Relaxed surfaces of K2Zn3Te4 (Ibam)

Miller indices refer to the conventional cell with roughly a = 6.2 Å, b = 12.1 Å, c = 14.6 Å. A slab's termination, or an adsorbate's site, needn't be the most stable one. Unless it was free, the lattice is the bulk crystal's, which may come from another functional.

A (001) slab (8 K, 16 Te and 12 Zn atoms), relaxed in r2SCAN+rVV10:
36
Lattice="6.2109 0 0 0 12.1769 0 0 0 30.2496" pbc="T T F"
K 4.512 1.417 8.483
K 4.804 7.506 8.483
Te 1.425 1.533 9.86
Te 4.517 4.475 9.878
Te 1.681 7.621 9.86
Te 4.799 10.563 9.878
Zn 0.031 3.273 11.419
Zn 3.075 9.361 11.419
Zn 3.045 2.841 11.477
Zn 3.062 6.042 11.453
Zn 0.061 8.929 11.477
Zn 0.044 12.13 11.453
Te 4.763 1.544 12.99
Te 4.553 7.632 12.99
Te 1.633 4.527 13.08
Te 1.473 10.615 13.08
K 1.637 1.537 15.149
K 4.743 4.552 15.101
K 1.468 7.625 15.149
K 4.574 10.64 15.101
Te 4.738 1.561 17.169
Te 4.578 7.65 17.169
Te 1.658 4.545 17.26
Te 1.448 10.633 17.26
Zn 6.167 0.047 18.796
Zn 3.136 2.816 18.831
Zn 6.15 3.247 18.772
Zn 3.149 6.135 18.796
Zn 6.18 8.904 18.831
Zn 3.166 9.336 18.772
Te 1.412 1.613 20.372
Te 4.53 4.556 20.389
Te 1.694 7.702 20.372
Te 4.786 10.644 20.389
K 1.407 4.671 21.766
K 1.699 10.759 21.766

A (001) slab (8 K, 16 Te and 12 Zn atoms), relaxed in r2SCAN+rVV10 with the first 14 atoms held:
36
Lattice="6.2109 0 0 0 12.1769 0 0 0 28.1629" pbc="T T F"
K 1.646 1.535 13.038
K 4.752 4.553 13.038
K 1.459 7.624 13.038
K 4.565 10.642 13.038
Te 4.764 1.556 15.125
Te 1.659 4.532 15.125
Te 4.552 7.644 15.125
Te 1.447 10.621 15.125
Zn 0 0 16.711
Zn 3.105 2.829 16.711
Zn 0 3.259 16.711
Zn 3.105 6.088 16.711
Zn 0 8.918 16.711
Zn 3.105 9.347 16.711
Te 1.407 1.557 8.07
Te 4.512 4.531 8.07
Te 1.699 7.645 8.07
Te 4.804 10.62 8.07
Zn 3.174 2.771 9.503
Zn 0.069 3.318 9.503
Zn 6.142 8.859 9.503
Zn 3.037 9.406 9.503
Zn 0 0 9.627
Zn 3.105 6.088 9.627
Te 4.732 1.537 11.262
Te 1.626 4.551 11.262
Te 4.585 7.626 11.262
Te 1.479 10.64 11.262
Te 1.472 1.54 18.38
Te 4.577 4.548 18.38
Te 1.634 7.629 18.38
Te 4.739 10.637 18.38
K 4.582 1.511 19.929
K 1.476 4.578 19.929
K 4.735 7.599 19.929
K 1.629 10.666 19.929

A (123) slab (16 K, 32 Te and 24 Zn atoms), relaxed in r2SCAN+rVV10:
72
Lattice="10.0329 0 0 -3.5446 17.0299 0 0 0 27.1684" pbc="T T F"
Te 1.87 11.509 8.152
Zn -0.702 11.095 8.259
Te 1.036 15.81 8.337
Zn -1.489 15.411 8.37
Zn 1.158 2.355 8.514
Te 3.62 3.181 8.469
Te 2.959 7.451 8.583
Te 0.176 0.018 8.729
Te -2.343 12.997 8.708
K 6.93 1.646 8.803
Te -0.487 4.31 8.786
K 4.281 14.342 8.801
K 6.158 5.939 8.906
Te -1.366 8.737 8.86
K 5.27 10.173 8.974
Zn 1.928 5.156 9.337
Zn 1.198 9.205 9.467
Zn 0.735 13.405 9.492
Zn 1.085 16.158 10.966
Zn 3.867 3.221 11.105
Zn 3.2 7.344 11.256
Te 3.707 16.522 11.631
Te 6.428 3.7 11.695
K -0.988 6.497 11.786
Te 4.743 12.388 11.789
K -0.265 2.325 11.94
Te 5.65 8.173 11.853
K -1.921 10.887 11.954
Te 2.279 5.058 12.146
Te 1.416 9.284 12.13
Te 0.468 13.708 12.057
K -2.888 15.22 12.062
Te 3.219 0.902 12.271
Zn 3.848 10.063 12.661
Zn 3.006 14.193 12.696
Zn 5.834 1.312 12.889
Zn 6.602 4.072 14.279
Zn 5.885 8.222 14.472
Zn 5.044 12.352 14.508
Te -0.816 4.482 14.897
Te 0.124 0.327 15.023
Te -2.558 13.13 15.038
K 1.747 7.194 15.106
Te -1.609 8.706 15.111
K 2.668 3.06 15.228
K 0.779 11.527 15.214
Te 3.241 14.242 15.316
Te 4.148 10.026 15.38
K -0.153 15.918 15.382
Te 6.008 1.684 15.474
Te 5.184 5.893 15.538
Zn 5.691 15.071 15.913
Zn 8.569 2.163 16.064
Zn 7.807 6.257 16.202
Zn 8.156 9.009 17.676
Zn -2.339 13.209 17.702
Zn 0.475 0.228 17.831
K 3.622 12.241 18.194
Te 0.224 13.678 18.309
K 2.733 16.476 18.262
Te 2.89 1.074 18.383
K 5.506 3.739 18.365
Te 2.227 5.366 18.439
K 4.61 8.073 18.367
Te 1.202 9.417 18.46
Te 5.932 14.964 18.585
Te 8.816 2.203 18.7
Zn 1.245 3.03 18.655
Te 7.855 6.604 18.831
Zn 0.347 7.003 18.798
Zn -0.44 11.32 18.91
Te 7.021 10.906 19.016

A (011) slab (8 K, 16 Te and 12 Zn atoms), relaxed in r2SCAN+rVV10:
36
Lattice="6.2109 0 0 3.1055 9.5402 0 0 0 34.042" pbc="T T F"
Te 4.761 4.299 7.669
K 4.811 1.032 8.869
Zn 6.724 4.722 9.179
Zn 3.463 4.935 9.76
Te 7.892 6.878 9.921
Te 1.69 2.418 10.127
K 4.742 8.344 11.248
Zn 6.252 2.719 12.187
Te 4.626 4.794 12.17
Te 4.719 0.501 12.469
Zn 3.109 2.599 12.454
K 7.692 6.42 13.488
Te 1.473 2.914 14.497
Zn 6.2 0.714 14.672
Te 4.537 8.035 14.868
K 4.583 4.514 15.827
Zn 6.215 8.444 16.845
Te 4.767 0.938 16.888
Te 7.655 6.138 17.154
Zn 3.101 8.172 17.197
K 1.628 2.562 18.215
Te 4.779 8.582 19.174
Zn 6.222 6.362 19.37
Te 4.738 4.162 19.545
K 4.73 0.656 20.554
Zn 3.102 4.477 21.588
Te 7.703 6.575 21.573
Te 1.585 2.283 21.872
Zn 6.17 4.357 21.855
K 4.574 8.272 22.794
Te 4.521 4.658 23.915
Te 4.53 0.198 24.121
Zn 2.748 2.141 24.282
Zn 5.698 2.354 24.863
K 7.611 6.044 25.173
Te 1.45 2.777 26.373

A (010) slab (8 K, 16 Te and 12 Zn atoms), relaxed in r2SCAN+rVV10:
36
Lattice="6.2109 0 0 0 14.6896 0 0 0 27.3074" pbc="T T F"
K 4.659 0 8.984
K 1.552 7.345 8.984
Te 1.552 2.009 9.142
Te 4.659 5.336 9.142
Te 4.659 9.353 9.142
Te 1.552 12.681 9.142
Zn 0 3.672 10.311
Zn 3.105 3.672 10.31
Zn 0 11.017 10.311
Zn 3.105 11.017 10.31
K 1.556 0 12.065
Te 4.658 2.11 12.149
Te 1.553 5.235 12.149
K 4.655 7.345 12.065
Te 1.553 9.455 12.149
Te 4.658 12.58 12.149
Zn 0 3.672 13.653
Zn 3.105 3.672 13.654
Zn 0 11.017 13.653
Zn 3.105 11.017 13.654
K 4.661 0 15.243
Te 1.552 2.11 15.158
Te 4.659 5.235 15.158
K 1.55 7.345 15.243
Te 4.659 9.455 15.158
Te 1.552 12.58 15.158
Zn 0 3.672 16.998
Zn 3.105 3.672 16.996
Zn 0 11.017 16.998
Zn 3.105 11.017 16.996
Te 4.658 2.009 18.165
Te 1.553 5.336 18.165
Te 1.553 9.353 18.165
Te 4.658 12.681 18.165
K 1.553 0 18.323
K 4.658 7.345 18.323
